Relaxed structures from a DFT study of these cases:
- an O vacancy with added H near the interface of amorphous Al2O3 on β-Ga2O3(-201)
- an O vacancy near the interface of amorphous Al2O3 on β-Ga2O3(-201)

They can include metastable forms and reference structures, such as a clean host or a free molecule. Learned potentials proposed many of the starting structures, and made any amorphous part.

A periodic cell (Al48Ga60HO161, charge +3), relaxed in r2SCAN:
270
Lattice="10.5862 0 0 0.3246 10.5813 0 0 0 25.3893" pbc="T T T"
Al 0.484 9.943 0.038
Ga 5.99 8.687 0.134
Ga 3.705 6.661 0.226
Ga 7.849 0.149 0.428
Ga 9.904 2.258 0.362
Ga 1.716 4.239 0.446
O 3.404 4.859 0.823
O 5.47 6.947 0.792
O 7.624 9.081 1.047
O 1.014 2.675 1.089
O 6.232 4.015 1.145
O 0.426 5.52 1.078
O 4.786 9.955 1.105
O 9.611 0.475 1.189
O 3.909 1.917 1.233
O 8.412 6.139 1.166
O 6.668 1.433 1.259
O 2.631 7.692 1.287
O 10.508 8.495 1.316
O 1.87 10.432 1.319
O 8.848 3.386 1.421
Ga 6.484 5.881 2.013
Ga 4.365 3.757 2.08
Ga 2.101 1.599 2.231
Ga 1.06 7.181 2.239
Ga 8.712 8.022 2.188
Ga 3.236 9.275 2.159
Ga 5.095 0.789 2.408
Ga 7.295 2.892 2.465
Ga 9.408 4.941 2.476
Ga 10.864 10.108 2.635
O 4.968 5.301 3.128
O 2.792 3.201 3.172
O 7.146 7.353 3.167
O 3.343 0.382 3.296
O 5.532 2.519 3.331
O 9.916 6.708 3.262
O 7.687 4.629 3.353
O 2.086 6.03 3.44
O 4.299 8.192 3.431
O 1.512 8.825 3.41
O 0.656 1.068 3.502
O 9.285 9.439 3.475
O 6.468 10.261 3.529
O 8.338 1.771 3.616
O 10.534 3.929 3.594
Ga 3.805 6.489 3.933
Ga 6.006 8.533 3.998
Ga 7.816 0.099 4.149
Ga 10.031 2.255 4.146
Ga 1.68 4.349 4.059
Ga 3.215 0.507 5.141
Ga 9.773 6.866 5.12
Ga 5.404 2.628 5.178
Ga 7.585 4.743 5.188
Ga 1.405 8.937 5.238
O 4.903 0.955 5.751
O 7.084 3.074 5.786
O 9.273 5.203 5.758
O 0.854 7.275 5.769
O 3.078 9.434 5.783
O 4.242 3.811 5.944
O 1.507 4.467 5.939
O 3.682 6.588 5.861
O 5.879 8.702 5.903
O 7.71 0.249 6.006
O 2.088 1.688 5.982
O 9.898 2.361 6.009
O 6.438 5.93 5.955
O 8.636 8.039 5.965
O 10.831 10.143 6.015
Ga 4.864 5.356 6.903
Ga 1.919 6.211 6.934
Ga 7.07 7.474 6.923
Ga 4.117 8.333 6.921
Ga 0.536 1.113 6.984
Ga 8.13 1.994 7.006
Ga 2.7 3.226 6.954
Ga 10.32 4.116 6.968
Ga 9.257 9.575 6.972
Ga 6.269 10.466 6.962
O 5.296 7.098 7.95
O 9.337 0.743 8.034
O 6.574 1.41 8.049
O 0.948 2.874 8.009
O 8.769 3.53 8.019
O 3.113 4.993 7.977
O 0.373 5.631 8.025
O 2.555 7.748 7.971
O 7.474 9.223 7.994
O 4.751 9.858 8.031
O 5.873 4.31 8.233
O 8.077 6.437 8.239
O 1.559 0.07 8.284
O 3.712 2.186 8.253
O 10.27 8.537 8.263
Ga 7.592 4.734 8.69
Ga 9.794 6.84 8.739
Ga 1.408 8.941 8.744
Ga 3.271 0.49 8.773
Ga 5.409 2.618 8.772
Ga 0.829 2.985 9.847
Ga 2.953 5.109 9.813
Ga 5.16 7.219 9.774
Ga 7.328 9.381 9.818
Ga 9.22 0.845 9.87
O 4.628 5.582 10.43
O 6.823 7.714 10.437
O 0.307 1.333 10.476
O 2.503 3.456 10.499
O 8.993 9.766 10.521
O 10.226 4.151 10.641
O 7.479 4.853 10.581
O 1.807 6.3 10.646
O 9.657 6.978 10.65
O 3.967 8.36 10.576
O 1.255 9.071 10.628
O 3.19 0.623 10.699
O 8.073 2.037 10.689
O 5.267 2.735 10.669
O 6.166 10.552 10.689
Ga 5.747 4.537 11.52
Ga 7.873 6.562 11.521
Ga 4.616 9.826 11.539
Ga 1.361 0.257 11.644
Ga 0.267 5.679 11.599
Ga 2.421 7.824 11.64
Ga 10.141 8.698 11.642
Ga 6.505 1.493 11.659
Ga 3.555 2.365 11.729
Ga 8.662 3.607 11.653
O 6.889 3.3 12.644
O 6.336 6.043 12.64
O 2.876 9.579 12.637
O 1.985 1.792 12.692
O 9.079 5.356 12.653
O 10.697 10.264 12.662
O 4.255 3.969 12.816
O 0.694 7.568 12.798
O 5.691 8.874 12.804
O 7.512 0.367 12.878
O 1.303 4.672 12.851
O 3.442 6.834 12.949
O 8.59 7.902 12.906
O 9.633 2.634 12.998
O 4.86 1.521 13.086
Ga 9.203 0.892 13.361
Ga 0.8 3.005 13.386
Ga 5.158 7.226 13.421
Ga 7.387 9.25 13.375
Ga 2.945 5.163 13.488
Al 5.654 3.137 13.894
Al 9.068 6.331 14.107
Al 2.74 9.71 14.396
Al 0.605 7.73 14.634
O 4.394 9.961 14.876
Al 4.732 0.993 14.99
O 10.6 6.122 14.992
O 1.262 0.238 15.146
O 6.341 1.828 15.068
O 9.035 0.951 15.207
O 0.76 2.895 15.241
O 5.471 4.44 15.169
O 2.168 8.255 15.213
O 7.238 9.416 15.225
O 2.766 5.02 15.285
O 7.877 6.682 15.314
O 5.28 7.281 15.295
O 9.919 8.779 15.427
O 3.55 2.274 15.474
Al 6.337 5.915 15.813
Al 7.282 0.505 15.929
H 7.517 2.796 15.866
Al 1.885 1.67 16.008
Al 3.962 3.918 16.208
Al 5.441 8.932 16.163
Al 10.481 10.37 16.177
Al 9.905 2.773 16.353
Al 8.366 8.234 16.431
Al 1.351 5.216 16.498
O 8.095 2.995 16.634
O 5.399 0.235 16.748
Al 2.294 8.336 17.044
O 0.057 1.378 17.178
O 10.538 4.23 17.224
O 1.41 6.824 17.323
O 3.917 9.027 17.292
O 8.588 10.423 17.274
O 6.835 5.36 17.393
O 6.703 8.233 17.382
O 2.643 4.254 17.498
O 0.971 9.491 17.464
O 2.542 1.004 17.563
O 5.074 3.576 17.701
O 9.253 7.239 17.701
Al 4.032 0.121 17.921
Al 6.934 3.582 18.072
Al 1.017 0.431 18.353
Al 8.154 6.01 18.364
Al 0.29 7.458 18.724
Al 3.808 4.176 18.796
Al 7.81 0.515 18.913
O 8.454 4.317 18.928
O 6.71 1.956 18.954
Al 10.217 4.176 18.981
Al 6.601 8.307 19.175
O 4.455 0.463 19.609
O 10.69 5.803 19.579
O 2.096 7.937 19.57
O 4.177 5.628 19.676
O 7.464 6.84 19.743
O 4.9 8.393 19.73
O 7.542 9.654 19.77
O 9.198 0.713 19.892
O 0.473 2.908 19.855
O 10.292 8.621 19.938
O 1.205 0.18 20
O 3.494 2.939 20
Al 5.271 2.104 20.203
Al 3.591 7.23 20.163
Al 1.951 3.089 20.837
Al 4.441 9.775 20.82
O 5.853 3.748 20.861
Al 1.238 9.112 20.892
Al 9.077 9.606 20.944
Al 10.556 1.29 20.96
Al 5.053 5.326 21.329
Al 0.342 5.851 21.337
Al 8 6.51 21.423
O 1.683 4.686 21.668
O 9.258 5.247 21.828
O 4.101 6.877 21.826
O 2.942 9.434 21.767
O 5.466 1.487 21.892
O 10.62 10.246 21.945
O 1.578 1.841 21.965
O 0.941 7.366 21.996
O 8.668 8.04 21.954
O 6.419 6.249 22.086
O 5.575 9.338 22.087
O 9.516 2.22 22.243
O 8.173 10.579 22.322
Al 5.636 3.129 22.725
O 4.309 4.378 22.698
Al 6.189 0.09 22.754
Al 5.501 7.661 22.849
Al 8.915 3.745 22.907
Al 2.686 4.767 23.17
Al 9.274 0.668 23.253
O 7.207 3.703 23.454
Al 3.128 9.421 23.573
Al 1.758 1.732 23.696
Al 1.016 7.383 23.746
Al 8.65 8.283 23.716
O 6.938 7.963 24.005
O 3.08 0.544 24.094
O 2.09 3.42 24.15
O 2.233 6.144 24.206
O 9.903 7.038 24.24
O 4.294 8.176 24.2
O 1.548 8.967 24.267
O 0.256 1.037 24.369
O 5.295 2.408 24.366
O 9.77 4.155 24.412
O 9.428 9.734 24.416
O 6.224 10.505 24.502
O 8.28 1.682 24.68
Al 4.513 0.977 25.143
Al 6.832 2.886 25.125
Al 9.61 5.66 25.305

A periodic cell (Al48Ga60HO161, charge +3), relaxed in r2SCAN:
270
Lattice="10.5862 0 0 0.3246 10.5813 0 0 0 25.3893" pbc="T T T"
Al 0.461 9.936 0.031
Ga 5.973 8.684 0.134
Ga 3.684 6.66 0.212
Ga 7.83 0.143 0.426
Ga 9.886 2.255 0.353
Ga 1.695 4.237 0.438
O 3.381 4.86 0.827
O 5.45 6.946 0.796
O 0.992 2.677 1.097
O 0.401 5.516 1.079
O 7.601 9.081 1.057
O 4.767 9.951 1.11
O 9.593 0.471 1.191
O 3.889 1.914 1.239
O 6.216 4.015 1.155
O 8.394 6.135 1.165
O 6.656 1.428 1.274
O 2.617 7.686 1.29
O 10.489 8.49 1.315
O 1.853 10.431 1.318
O 8.833 3.378 1.428
Ga 6.469 5.88 2.007
Ga 4.349 3.759 2.076
Ga 2.087 1.6 2.228
Ga 1.043 7.178 2.229
Ga 8.698 8.019 2.183
Ga 3.219 9.274 2.152
Ga 5.083 0.788 2.405
Ga 7.282 2.89 2.47
Ga 9.398 4.937 2.467
Ga 10.85 10.109 2.628
O 4.955 5.299 3.134
O 2.782 3.2 3.179
O 7.135 7.347 3.17
O 3.332 0.382 3.297
O 5.521 2.52 3.338
O 9.904 6.705 3.261
O 7.68 4.628 3.358
O 2.069 6.035 3.445
O 4.285 8.197 3.434
O 1.498 8.826 3.405
O 0.645 1.066 3.508
O 9.274 9.437 3.477
O 6.454 10.265 3.537
O 8.324 1.776 3.633
O 10.519 3.934 3.602
Ga 3.791 6.492 3.92
Ga 5.996 8.533 3.988
Ga 7.806 0.098 4.146
Ga 10.021 2.257 4.143
Ga 1.668 4.35 4.053
Ga 3.217 0.51 5.136
Ga 9.771 6.868 5.114
Ga 5.405 2.634 5.178
Ga 7.585 4.75 5.187
Ga 1.397 8.947 5.227
O 4.9 0.965 5.761
O 7.08 3.087 5.805
O 9.269 5.211 5.772
O 0.849 7.288 5.771
O 3.067 9.441 5.783
O 1.507 4.472 5.938
O 3.679 6.596 5.86
O 5.878 8.703 5.896
O 7.707 0.254 6.009
O 2.098 1.69 5.992
O 9.899 2.372 6.016
O 4.252 3.816 5.962
O 6.444 5.929 5.981
O 8.638 8.039 5.966
O 10.823 10.151 6.008
Ga 4.86 5.372 6.909
Ga 1.919 6.223 6.919
Ga 7.072 7.485 6.924
Ga 4.117 8.338 6.905
Ga 0.538 1.114 6.974
Ga 8.136 2.001 7.002
Ga 2.707 3.232 6.954
Ga 10.327 4.126 6.969
Ga 9.259 9.574 6.966
Ga 6.273 10.47 6.958
O 9.337 0.753 8.032
O 0.965 2.883 8.007
O 8.774 3.538 8.042
O 3.108 5.006 7.969
O 0.384 5.641 8.027
O 5.294 7.119 7.959
O 2.563 7.751 7.986
O 7.48 9.22 7.985
O 4.749 9.859 8.01
O 6.583 1.42 8.054
O 1.547 0.074 8.277
O 3.725 2.197 8.281
O 5.861 4.333 8.266
O 8.086 6.451 8.254
O 10.273 8.545 8.27
Ga 7.586 4.755 8.672
Ga 3.268 0.481 8.752
Ga 5.426 2.628 8.772
Ga 9.808 6.846 8.754
Ga 1.412 8.945 8.758
Ga 0.888 2.995 9.837
Ga 2.918 5.182 9.787
Ga 5.134 7.317 9.778
Ga 7.349 9.354 9.809
Ga 9.225 0.852 9.861
O 4.588 5.659 10.407
O 6.832 7.696 10.437
O 0.29 1.381 10.489
O 2.554 3.504 10.492
O 8.997 9.785 10.52
O 3.13 0.641 10.648
O 10.316 4.231 10.594
O 7.474 4.829 10.606
O 3.992 8.453 10.636
O 1.258 9.094 10.643
O 6.162 10.543 10.589
O 8.065 2.061 10.693
O 5.358 2.802 10.721
O 1.81 6.365 10.656
O 9.656 7 10.664
Ga 5.684 4.622 11.45
Ga 8.787 3.647 11.472
Ga 1.36 0.268 11.641
Ga 6.5 1.4 11.6
Ga 7.879 6.586 11.557
Ga 4.636 9.955 11.649
Ga 3.541 2.338 11.66
Ga 0.301 5.759 11.664
Ga 2.459 7.871 11.673
Ga 10.138 8.711 11.659
O 6.317 6.008 12.641
O 10.699 10.28 12.648
O 4.719 1.159 12.737
O 1.966 1.833 12.668
O 9.094 5.388 12.664
O 2.865 9.597 12.688
O 1.347 4.662 12.831
O 0.701 7.565 12.82
O 5.733 8.878 12.812
O 7.516 0.392 12.864
O 9.591 2.667 12.947
O 7.048 3.301 12.919
O 4.383 3.904 12.899
O 3.482 6.798 12.936
O 8.583 7.938 12.915
Ga 9.22 0.887 13.371
Ga 0.777 3.026 13.417
H 7.855 3.053 13.416
Ga 2.973 5.148 13.521
Ga 5.176 7.253 13.459
Ga 7.393 9.29 13.48
Al 5.75 3.486 14.126
Al 9.044 6.383 14.14
Al 2.735 9.719 14.46
Al 4.552 1.133 14.585
Al 0.62 7.732 14.687
O 6.085 1.916 14.928
O 4.383 10.096 14.921
O 10.582 6.122 15.004
O 1.242 0.257 15.142
O 9.061 1.019 15.194
O 0.652 2.901 15.242
O 2.192 8.25 15.247
O 5.374 4.712 15.286
O 2.688 5.028 15.296
O 7.841 6.785 15.306
O 5.251 7.445 15.304
O 7.222 9.567 15.281
O 3.447 2.35 15.353
O 9.928 8.804 15.41
Al 1.814 1.706 16.015
Al 6.315 6.164 15.984
Al 7.221 0.854 16.081
Al 3.881 3.95 16.239
Al 5.491 9.107 16.182
Al 10.454 10.377 16.202
Al 9.727 2.665 16.364
Al 1.238 5.205 16.48
Al 8.366 8.415 16.506
O 7.945 2.551 16.783
O 5.539 0.259 16.947
Al 2.319 8.335 17.106
O 0.071 1.368 17.179
O 10.414 4.195 17.188
O 8.624 10.344 17.249
O 1.372 6.822 17.304
O 3.924 9.111 17.299
O 6.888 5.299 17.378
O 6.666 8.154 17.363
O 2.565 4.249 17.515
O 0.986 9.497 17.463
O 2.556 1.072 17.552
O 5.018 3.559 17.686
O 9.225 7.265 17.707
Al 4.063 0.207 17.933
Al 6.938 3.479 18.02
Al 1.055 0.436 18.339
Al 8.173 5.971 18.371
Al 0.253 7.446 18.703
Al 3.767 4.155 18.8
Al 7.767 0.496 18.902
O 6.649 1.928 19.042
Al 10.174 4.129 18.96
O 8.422 4.273 18.953
Al 6.571 8.269 19.165
O 2.094 7.933 19.526
O 10.651 5.776 19.553
O 4.393 0.472 19.659
O 4.153 5.609 19.677
O 7.441 6.806 19.734
O 4.881 8.367 19.737
O 7.518 9.616 19.745
O 0.444 2.882 19.849
O 9.145 0.686 19.904
O 10.28 8.603 19.934
O 1.172 0.174 19.992
O 3.464 2.938 20.021
Al 3.569 7.211 20.16
Al 5.244 2.093 20.251
Al 1.915 3.072 20.837
Al 4.407 9.753 20.816
Al 10.516 1.275 20.945
O 5.815 3.736 20.921
Al 1.214 9.107 20.876
Al 9.049 9.591 20.925
Al 5.02 5.313 21.344
Al 0.307 5.833 21.315
Al 7.968 6.49 21.414
O 1.646 4.671 21.664
O 9.23 5.233 21.83
O 4.065 6.866 21.829
O 2.906 9.413 21.762
O 5.435 1.482 21.94
O 8.643 8.021 21.939
O 10.592 10.232 21.941
O 1.543 1.826 21.965
O 0.921 7.345 21.976
O 6.389 6.245 22.088
O 5.531 9.33 22.1
O 9.482 2.205 22.243
O 8.142 10.544 22.329
Al 5.607 3.134 22.748
O 4.279 4.389 22.737
Al 6.159 0.076 22.761
Al 5.472 7.65 22.847
Al 8.887 3.734 22.906
Al 9.248 0.652 23.243
Al 2.646 4.761 23.166
O 7.186 3.704 23.477
Al 3.102 9.409 23.565
Al 1.732 1.72 23.69
Al 0.986 7.374 23.725
Al 8.623 8.284 23.695
O 6.913 7.963 24.003
O 3.055 0.532 24.095
O 2.059 3.409 24.149
O 2.191 6.132 24.21
O 9.875 7.036 24.23
O 4.263 8.159 24.204
O 1.522 8.954 24.262
O 0.232 1.028 24.37
O 5.269 2.413 24.392
O 9.75 4.143 24.415
O 9.405 9.726 24.419
O 6.201 10.501 24.514
O 8.256 1.674 24.684
Al 4.486 0.974 25.141
Al 6.815 2.882 25.132
Al 9.588 5.658 25.295

A periodic cell (Al48Ga60HO161, charge +3), relaxed in r2SCAN:
270
Lattice="10.5862 0 0 0.3246 10.5813 0 0 0 25.3893" pbc="T T T"
Al 0.447 9.937 0.043
Ga 5.959 8.672 0.137
Ga 3.674 6.653 0.247
Ga 7.818 0.138 0.441
Ga 9.873 2.238 0.373
Ga 1.69 4.225 0.476
O 3.381 4.848 0.821
O 5.444 6.935 0.785
O 7.601 9.06 1.03
O 0.986 2.654 1.086
O 0.402 5.512 1.069
O 4.759 9.954 1.111
O 9.58 0.461 1.187
O 6.205 4.019 1.18
O 8.39 6.132 1.168
O 6.653 1.43 1.279
O 3.877 1.909 1.266
O 2.603 7.697 1.286
O 10.484 8.488 1.305
O 1.842 10.429 1.325
O 8.797 3.381 1.397
Ga 6.456 5.878 2.028
Ga 4.341 3.757 2.102
Ga 2.08 1.595 2.25
Ga 1.038 7.184 2.249
Ga 8.691 8.016 2.19
Ga 3.209 9.273 2.178
Ga 5.071 0.787 2.442
Ga 7.273 2.892 2.506
Ga 9.382 4.941 2.477
Ga 10.847 10.106 2.641
O 4.941 5.303 3.137
O 2.762 3.208 3.172
O 7.124 7.349 3.159
O 3.323 0.374 3.313
O 9.903 6.707 3.26
O 5.513 2.516 3.352
O 7.678 4.627 3.368
O 2.074 6.029 3.434
O 4.288 8.184 3.426
O 1.495 8.823 3.411
O 0.635 1.068 3.502
O 9.264 9.436 3.458
O 6.461 10.249 3.523
O 8.333 1.762 3.616
O 10.522 3.923 3.57
Ga 3.787 6.49 3.956
Ga 5.992 8.525 4.011
Ga 1.659 4.357 4.071
Ga 7.805 0.091 4.159
Ga 10.02 2.259 4.157
Ga 9.777 6.866 5.129
Ga 3.218 0.503 5.163
Ga 5.405 2.631 5.204
Ga 7.589 4.751 5.21
Ga 1.404 8.937 5.247
O 4.912 0.949 5.748
O 9.287 5.197 5.75
O 7.095 3.074 5.783
O 0.865 7.268 5.76
O 3.081 9.422 5.776
O 1.511 4.473 5.945
O 3.683 6.59 5.873
O 8.634 8.043 5.945
O 5.881 8.694 5.903
O 7.713 0.248 6.006
O 2.09 1.695 5.984
O 9.904 2.378 6.012
O 4.253 3.82 5.962
O 6.438 5.94 5.958
O 10.821 10.148 5.992
Ga 4.875 5.37 6.928
Ga 7.082 7.477 6.937
Ga 4.123 8.332 6.935
Ga 0.532 1.114 6.979
Ga 8.14 2.005 7.012
Ga 2.703 3.236 6.965
Ga 10.325 4.128 6.988
Ga 1.921 6.22 6.955
Ga 9.262 9.567 6.973
Ga 6.284 10.462 6.971
O 9.355 0.759 8.01
O 6.584 1.421 8.031
O 0.964 2.889 8.018
O 8.776 3.544 8.032
O 3.13 5.003 7.99
O 0.383 5.636 8.031
O 5.303 7.102 7.972
O 2.559 7.756 7.979
O 7.489 9.211 7.987
O 4.752 9.862 8
O 3.728 2.19 8.245
O 5.902 4.326 8.248
O 8.106 6.433 8.223
O 10.282 8.519 8.245
O 1.551 0.062 8.253
Ga 3.267 0.483 8.734
Ga 7.615 4.755 8.739
Ga 5.427 2.63 8.752
Ga 9.808 6.834 8.786
Ga 1.405 8.943 8.76
Ga 9.258 0.883 9.847
Ga 2.994 5.144 9.828
Ga 5.202 7.243 9.812
Ga 7.391 9.335 9.831
Ga 0.871 3.019 9.858
O 6.878 7.674 10.447
O 0.339 1.366 10.473
O 2.559 3.476 10.5
O 4.671 5.587 10.466
O 9.058 9.806 10.45
O 3.166 0.611 10.62
O 7.543 4.882 10.633
O 1.848 6.325 10.645
O 4.03 8.407 10.611
O 1.268 9.081 10.639
O 6.233 10.55 10.61
O 8.115 2.089 10.652
O 5.324 2.764 10.655
O 10.302 4.197 10.685
O 9.69 6.96 10.672
Ga 5.811 4.535 11.526
Ga 1.38 0.239 11.621
Ga 6.557 1.482 11.591
Ga 3.6 2.319 11.627
Ga 8.733 3.64 11.621
Ga 2.479 7.843 11.633
Ga 4.677 9.94 11.576
Ga 0.315 5.753 11.684
Ga 7.944 6.623 11.694
Ga 10.111 8.728 11.662
O 2.887 9.567 12.649
O 4.767 1.15 12.728
O 2.06 1.764 12.662
O 6.973 3.294 12.671
O 6.37 6.012 12.702
O 8.562 8.151 12.686
O 10.724 10.289 12.672
O 9.158 5.379 12.796
O 0.715 7.509 12.769
O 5.701 8.913 12.819
O 7.537 0.461 12.879
O 4.404 3.858 12.935
O 1.4 4.659 12.856
O 3.498 6.792 12.924
O 9.704 2.631 12.976
Ga 0.9 2.981 13.343
Ga 9.23 0.896 13.4
Ga 5.196 7.256 13.389
Ga 7.39 9.343 13.386
Ga 3.053 5.117 13.497
Al 5.922 3.398 14.057
H 8.791 3.325 14.347
Al 2.755 9.663 14.402
Al 4.629 1.082 14.524
Al 9.187 5.544 14.591
Al 0.579 7.633 14.565
O 4.393 10.071 14.939
O 6.181 1.838 14.969
O 0.218 5.987 15.136
O 1.287 0.196 15.154
O 0.914 2.855 15.196
O 8.829 3.839 15.188
O 5.325 7.378 15.25
O 2.167 8.187 15.163
O 7.232 9.52 15.228
O 9.063 1.108 15.271
O 5.53 4.564 15.313
O 2.858 5.022 15.294
O 8.009 6.658 15.296
O 9.992 8.755 15.32
O 3.582 2.272 15.392
Al 6.404 6.108 15.877
Al 1.971 1.619 15.976
Al 7.179 0.691 16.107
Al 5.53 9.013 16.137
Al 10 2.735 16.176
Al 3.995 3.889 16.189
Al 10.495 10.325 16.154
Al 8.475 8.291 16.374
Al 1.402 5.208 16.472
O 5.587 0.088 17.018
Al 2.333 8.296 16.966
O 8.794 10.089 17.12
O 0.086 1.353 17.166
O 10.592 4.147 17.213
O 6.907 5.292 17.345
O 6.738 8.057 17.302
O 3.938 9.013 17.267
O 1.514 6.783 17.384
O 2.713 4.209 17.478
O 1.025 9.441 17.452
O 2.607 0.999 17.56
O 7.528 1.887 17.605
O 9.318 7.203 17.663
O 5.123 3.422 17.842
Al 4.082 0.088 17.926
Al 6.934 3.575 17.968
Al 1.075 0.399 18.309
Al 8.194 6.009 18.338
Al 8.044 0.384 18.622
Al 0.321 7.46 18.705
Al 3.812 4.138 18.81
Al 10.193 4.139 18.932
O 8.426 4.256 18.864
Al 6.604 8.299 19.082
O 10.639 5.781 19.565
O 2.07 7.914 19.647
O 7.545 9.69 19.599
O 4.402 0.509 19.679
O 4.197 5.6 19.664
O 7.458 6.834 19.704
O 4.897 8.395 19.69
O 9.124 0.735 19.882
O 0.362 2.907 19.903
O 10.257 8.626 19.914
O 1.152 0.184 19.979
O 3.277 2.992 20.049
Al 3.59 7.208 20.137
Al 4.752 2.094 20.51
O 5.726 3.59 20.828
Al 4.419 9.723 20.829
Al 10.499 1.281 20.939
Al 1.765 3.154 20.915
Al 1.194 9.106 20.895
Al 9.014 9.639 20.903
Al 5.024 5.283 21.319
Al 0.27 5.891 21.327
Al 7.962 6.528 21.396
O 1.6 4.735 21.721
O 9.198 5.262 21.819
O 4.086 6.855 21.804
O 2.922 9.449 21.781
O 8.598 8.07 21.929
O 10.556 10.256 21.922
O 1.53 1.84 21.989
O 0.87 7.396 22.007
O 5.235 1.45 22.069
O 6.393 6.194 22.055
O 5.583 9.293 22.059
O 9.467 2.224 22.238
O 7.773 0.043 22.281
O 4.266 4.355 22.694
Al 6.133 0.054 22.783
Al 5.474 7.629 22.845
Al 5.577 3.106 22.852
Al 8.87 3.749 22.905
Al 9.218 0.673 23.245
Al 2.645 4.781 23.197
O 7.162 3.687 23.469
Al 3.096 9.425 23.59
Al 1.719 1.729 23.723
Al 8.616 8.27 23.706
Al 0.98 7.389 23.754
O 6.906 7.933 23.992
O 3.044 0.546 24.124
O 2.06 3.424 24.16
O 2.217 6.169 24.208
O 9.866 7.034 24.232
O 4.272 8.178 24.185
O 1.512 8.974 24.267
O 0.211 1.032 24.369
O 9.731 4.161 24.396
O 9.381 9.732 24.391
O 5.269 2.417 24.469
O 6.185 10.486 24.519
O 8.243 1.667 24.682
Al 4.477 0.955 25.19
Al 6.833 2.873 25.198
Al 9.582 5.655 25.304
